Relaxed structures: YHfCoAs2

Films of YHfCoAs2 were cut with (10-10) or (11-20) faces. Each has the bulk's composition, and bare surfaces. Indices refer to the conventional cell of the ordered crystal (P63mc). The in-plane lattice was held at the bulk's, and all atoms relaxed.

The (10-10) surface of YHfCoAs2 (P63mc), 10.4 Å film, relaxed in r2SCAN:
30
Lattice="4.0373 0 0 0 13.2525 0 0 0 22.2753" pbc="T T F"
As 0 11.434 6.622
Y 0 6.557 6.738
Hf 0 3.265 6.801
As 2.019 1.741 7.521
As 2.019 8.424 7.486
Co 2.019 4.513 7.604
Co 2.019 10.879 7.603
Y 0 0.007 8.811
Hf 0 9.711 8.75
As 0 4.887 8.955
Hf 2.019 3.145 9.909
As 2.019 11.459 9.925
Y 2.019 6.658 10.035
As 0 1.79 11.113
Co 0 10.89 11.075
Co 0 4.264 11.2
As 0 8.416 11.162
Y 2.019 0.032 12.24
As 2.019 4.833 12.35
Hf 2.019 9.771 12.366
As 0 11.513 13.32
Hf 0 3.085 13.525
Y 0 6.633 13.464
Co 2.019 4.252 14.672
Co 2.019 11.139 14.672
As 2.019 1.798 14.789
As 2.019 8.368 14.755
Hf 0 9.891 15.474
Y 0 13.183 15.537
As 0 4.807 15.653

The (10-10) surface of YHfCoAs2 (P63mc), 10.4 Å film, relaxed in PBEsol:
30
Lattice="4.0161 0 0 0 13.0273 0 0 0 22.2753" pbc="T T F"
As 0 11.265 6.636
Y 0 6.436 6.75
Hf 0 3.168 6.867
As 2.008 1.625 7.514
As 2.008 8.297 7.47
Co 2.008 4.49 7.62
Co 2.008 10.733 7.613
Hf 0 9.54 8.76
Y 0 0.015 8.868
As 0 4.801 8.969
Hf 2.008 3.06 9.874
As 2.008 11.259 9.94
Y 2.008 6.552 10.031
As 0 1.767 11.125
Co 0 10.731 11.069
Co 0 4.217 11.206
As 0 8.281 11.151
Y 2.008 0.038 12.244
As 2.008 4.745 12.335
Hf 2.008 9.574 12.401
As 0 11.314 13.306
Y 0 6.529 13.408
Hf 0 3.027 13.515
Co 2.008 4.219 14.662
Co 2.008 11.004 14.655
As 2.008 1.783 14.806
As 2.008 8.139 14.761
Hf 0 9.681 15.408
Y 0 12.95 15.525
As 0 4.751 15.64

The (11-20) surface of YHfCoAs2 (P63mc), 8.0 Å film, relaxed in r2SCAN:
40
Lattice="13.2525 0 0 0 6.9929 0 0 0 19.0245" pbc="T T F"
As 1.812 3.473 6.245
As 8.438 3.52 6.245
As 4.808 0.952 6.401
As 11.434 6.041 6.401
Co 4.346 3.416 6.598
Co 10.972 3.577 6.598
Hf 9.845 1.32 6.683
Y 13.229 1.328 6.695
Hf 3.219 5.673 6.683
Y 6.602 5.665 6.695
Y 6.614 2.283 8.326
Y 13.24 4.71 8.326
Hf 3.143 2.32 8.391
Hf 9.769 4.673 8.391
As 8.391 0.006 8.518
As 1.765 6.987 8.518
Co 10.883 0.108 8.563
As 11.546 2.396 8.592
As 4.92 4.597 8.592
Co 4.257 6.885 8.563
As 4.92 1.101 10.433
As 11.546 5.892 10.433
Co 4.257 3.389 10.461
As 1.765 3.49 10.507
As 8.391 3.503 10.507
Co 10.883 3.604 10.461
Hf 9.769 1.176 10.633
Hf 3.143 5.817 10.633
Y 13.24 1.214 10.698
Y 6.614 5.779 10.698
Hf 3.219 2.176 12.341
Y 6.602 2.169 12.329
Hf 9.845 4.816 12.341
Y 13.229 4.824 12.329
Co 10.972 0.081 12.427
Co 4.346 6.912 12.427
As 11.434 2.545 12.624
As 4.808 4.448 12.624
As 8.438 0.024 12.78
As 1.812 6.969 12.78

The (11-20) surface of YHfCoAs2 (P63mc), 8.0 Å film, relaxed in PBEsol:
40
Lattice="13.0273 0 0 0 6.9561 0 0 0 19.0245" pbc="T T F"
As 1.78 3.452 6.251
As 8.294 3.504 6.251
As 4.723 0.984 6.412
As 11.236 5.972 6.412
Co 4.277 3.41 6.611
Co 10.79 3.546 6.611
Hf 9.66 1.29 6.688
Y 13.007 1.302 6.697
Hf 3.147 5.666 6.688
Y 6.493 5.654 6.697
Hf 3.071 2.314 8.405
Y 6.512 2.282 8.351
Hf 9.584 4.643 8.405
Y 13.025 4.674 8.351
As 8.239 0.004 8.535
As 1.726 6.952 8.535
Co 10.733 0.086 8.555
As 11.348 2.369 8.593
As 4.834 4.587 8.593
Co 4.219 6.87 8.555
As 4.834 1.109 10.432
As 11.348 5.847 10.432
Co 4.219 3.392 10.47
As 1.726 3.474 10.489
As 8.239 3.482 10.489
Co 10.733 3.564 10.47
Hf 9.584 1.165 10.62
Hf 3.071 5.792 10.62
Y 13.025 1.196 10.674
Y 6.512 5.76 10.674
Hf 3.147 2.188 12.336
Y 6.493 2.176 12.327
Hf 9.66 4.768 12.336
Y 13.007 4.78 12.327
Co 10.79 0.068 12.413
Co 4.277 6.888 12.413
As 11.236 2.494 12.612
As 4.723 4.462 12.612
As 8.294 0.026 12.774
As 1.78 6.93 12.774
